Relaxed structures: Ni3Al with Sb on 2 of 5 Al sites

The cell and atoms relaxed within their starting symmetry. The learned potential PET-MAD chose the sites of any additives.

The crystal (Al3Ni15Sb2), relaxed in r2SCAN:
{"group": "C2/m", "cell": {"a": 15.229, "b": 5.085, "c": 6.219, "beta": 105.7}, "sites": [["Al", "2b", 0, 0.5, 0], ["Al", "4i", 0.0989, 0, 0.401], ["Ni", "2a", 0, 0, 0], ["Ni", "4f", 0.25, 0.25, 0.5], ["Ni", "4i", 0.0975, 0.5, 0.3933], ["Ni", "4i", 0.1979, 0, 0.7928], ["Ni", "8j", 0.0467, 0.2456, 0.6984], ["Ni", "8j", 0.1457, 0.2488, 0.1043], ["Sb", "4i", 0.198, 0.5, 0.8]]}
